Relaxed structures from a DFT study of N2H4 adsorbed on a free monolayer of MoS2

They can include metastable forms and reference structures, such as a clean host or a free molecule. Learned potentials proposed many of the starting structures, and made any amorphous part.

A slab (H4Mo16N2S32), relaxed in r2SCAN+rVV10 with the first atom held:
54
Lattice="12.6927 0 0 -6.3464 10.9922 0 0 0 20" pbc="T T F"
S 1.587 0.916 5
S 4.763 0.916 4.996
S 7.934 0.915 4.995
S 11.111 0.916 4.997
S 0.002 3.664 5.001
S 3.174 3.667 4.995
S 6.349 3.666 4.995
S 9.524 3.668 4.994
S -1.584 6.415 4.999
S 1.588 6.415 5
S 4.76 6.415 4.995
S 7.938 6.415 4.995
S -3.172 9.163 5.001
S 0.002 9.162 5
S 3.177 9.164 5.001
S 6.348 9.165 4.998
Mo 3.177 1.835 6.549
Mo 9.522 1.834 6.546
Mo 7.936 4.582 6.55
Mo 6.349 7.33 6.547
Mo 0 1.832 6.557
Mo 6.349 1.834 6.55
Mo -1.586 4.583 6.553
Mo 1.59 4.582 6.554
Mo 4.762 4.582 6.55
Mo -3.171 7.33 6.554
Mo 0.002 7.33 6.555
Mo 3.176 7.331 6.554
Mo -4.76 10.077 6.558
Mo -1.584 10.078 6.555
Mo 1.589 10.079 6.554
Mo 4.764 10.079 6.559
S 1.594 0.921 8.108
S 4.763 0.92 8.107
S 7.937 0.92 8.106
S 11.101 0.921 8.109
S 0.001 3.668 8.109
S 3.177 3.665 8.107
S 6.349 3.666 8.104
S 9.52 3.664 8.106
S -1.585 6.414 8.11
S 1.59 6.414 8.11
S 4.764 6.414 8.106
S 7.933 6.413 8.106
S -3.171 9.162 8.112
S 0.003 9.163 8.11
S 3.176 9.163 8.112
S 6.348 9.155 8.109
H -0.057 1.989 10.45
N -0.005 0.03 10.773
H -5.384 10.718 10.839
N -0.189 1.368 11.241
H 5.777 10.41 11.348
H 0.505 1.617 11.94

A slab (H4Mo16N2S32), relaxed in r2SCAN+rVV10 with the first atom held:
54
Lattice="12.6927 0 0 -6.3464 10.9922 0 0 0 20" pbc="T T F"
S 1.587 0.916 5
S 4.762 0.915 5
S 7.934 0.916 5
S 11.108 0.917 4.998
S 0 3.663 4.997
S 3.176 3.664 4.999
S 6.348 3.664 5.001
S 9.521 3.664 5
S -1.585 6.412 5
S 1.587 6.413 4.998
S 4.762 6.412 5
S 7.935 6.412 5.001
S -3.171 9.16 5
S 0.001 9.16 5
S 3.174 9.16 4.999
S 6.348 9.16 5
Mo 0 1.833 6.558
Mo 3.175 1.831 6.553
Mo 6.348 1.832 6.556
Mo 9.522 1.831 6.554
Mo -1.583 4.58 6.554
Mo 1.586 4.58 6.551
Mo 4.762 4.58 6.556
Mo 7.935 4.58 6.556
Mo -3.171 7.328 6.556
Mo 0.001 7.328 6.555
Mo 3.174 7.328 6.555
Mo 6.348 7.328 6.556
Mo -4.758 10.076 6.555
Mo -1.585 10.076 6.556
Mo 1.588 10.076 6.555
Mo 4.761 10.078 6.553
S 1.587 0.917 8.11
S 4.76 0.916 8.111
S 7.935 0.916 8.111
S 11.108 0.916 8.111
S 0.002 3.664 8.111
S 3.172 3.664 8.108
S 6.348 3.664 8.111
S 9.523 3.663 8.111
S -1.584 6.411 8.111
S 1.587 6.41 8.11
S 4.761 6.413 8.111
S 7.935 6.412 8.112
S -3.172 9.16 8.111
S 0.002 9.16 8.111
S 3.175 9.161 8.11
S 6.347 9.162 8.11
H 1.734 2.838 10.476
N 0.041 1.875 10.87
H 0.24 0.884 10.973
N 1.137 2.695 11.284
H -0.751 2.099 11.458
H 1.698 2.238 11.996

A slab (H4Mo16N2S32), relaxed in r2SCAN+rVV10 with the first atom held:
54
Lattice="12.6927 0 0 -6.3464 10.9922 0 0 0 20" pbc="T T F"
S 1.587 0.916 5
S 4.758 0.914 5.004
S 7.933 0.912 5.002
S 11.108 0.913 5.004
S 0.004 3.659 5.002
S 3.171 3.659 5
S 6.348 3.659 4.997
S 9.519 3.659 4.997
S -1.584 6.411 4.997
S 1.587 6.407 5.003
S 4.758 6.411 4.997
S 7.933 6.409 4.997
S -3.171 9.158 4.998
S 0.001 9.158 5.003
S 3.173 9.157 5.002
S 6.344 9.158 4.997
Mo -1.587 4.577 6.55
Mo 4.761 4.577 6.549
Mo -4.76 10.073 6.55
Mo 0.003 1.828 6.561
Mo 3.171 1.83 6.561
Mo 6.346 1.829 6.557
Mo 9.519 1.829 6.556
Mo 1.589 4.576 6.56
Mo 7.933 4.577 6.552
Mo -3.173 7.325 6.552
Mo 0 7.325 6.557
Mo 3.174 7.325 6.557
Mo 6.346 7.326 6.552
Mo -1.587 10.073 6.557
Mo 1.587 10.073 6.558
Mo 4.76 10.072 6.557
S 1.588 0.905 8.113
S 4.759 0.913 8.114
S 7.933 0.914 8.112
S 11.105 0.912 8.112
S -0.005 3.665 8.11
S 3.18 3.664 8.111
S 6.346 3.663 8.108
S 9.52 3.663 8.109
S -1.588 6.408 8.109
S 1.587 6.409 8.114
S 4.762 6.407 8.108
S 7.933 6.41 8.107
S -3.176 9.157 8.109
S -0.001 9.157 8.113
S 3.174 9.156 8.113
S 6.349 9.157 8.109
H -0.215 1.912 10.467
N 1.553 2.762 10.766
H 1.42 3.758 10.919
N 0.449 1.982 11.23
H 2.377 2.471 11.277
H -0.028 2.435 12.004

A slab (H4Mo16N2S32), relaxed in r2SCAN+rVV10 with the first atom held:
54
Lattice="12.6927 0 0 -6.3464 10.9922 0 0 0 20" pbc="T T F"
S 1.587 0.916 5
S 4.764 0.915 4.996
S 7.936 0.915 4.996
S 11.112 0.916 4.998
S 0.003 3.664 5.002
S 3.175 3.668 4.996
S 6.35 3.666 4.995
S 9.525 3.668 4.995
S -1.583 6.415 5
S 1.59 6.415 5
S 4.761 6.415 4.996
S 7.939 6.415 4.996
S -3.171 9.163 5.002
S 0.004 9.162 5.001
S 3.179 9.164 5.002
S 6.35 9.165 4.999
Mo 3.178 1.835 6.548
Mo 9.524 1.834 6.548
Mo 6.35 7.33 6.548
Mo 0.001 1.832 6.559
Mo 6.35 1.834 6.551
Mo -1.584 4.583 6.555
Mo 1.591 4.582 6.555
Mo 4.763 4.582 6.551
Mo 7.937 4.582 6.551
Mo -3.17 7.33 6.555
Mo 0.003 7.33 6.557
Mo 3.177 7.331 6.555
Mo -4.758 10.077 6.559
Mo -1.583 10.079 6.556
Mo 1.591 10.079 6.556
Mo 4.765 10.08 6.56
S 1.596 0.921 8.108
S 4.763 0.92 8.107
S 7.938 0.921 8.107
S 11.102 0.92 8.111
S 0.003 3.668 8.11
S 3.178 3.665 8.107
S 6.35 3.666 8.105
S 9.522 3.664 8.108
S -1.584 6.414 8.111
S 1.591 6.414 8.111
S 4.766 6.414 8.107
S 7.934 6.413 8.107
S -3.17 9.162 8.113
S 0.004 9.163 8.111
S 3.177 9.163 8.113
S 6.349 9.155 8.11
H 0.1 1.99 10.457
N 0.022 0.032 10.775
H -5.38 10.669 10.895
N -0.12 1.378 11.236
H 5.74 10.443 11.314
H 0.538 1.588 11.98
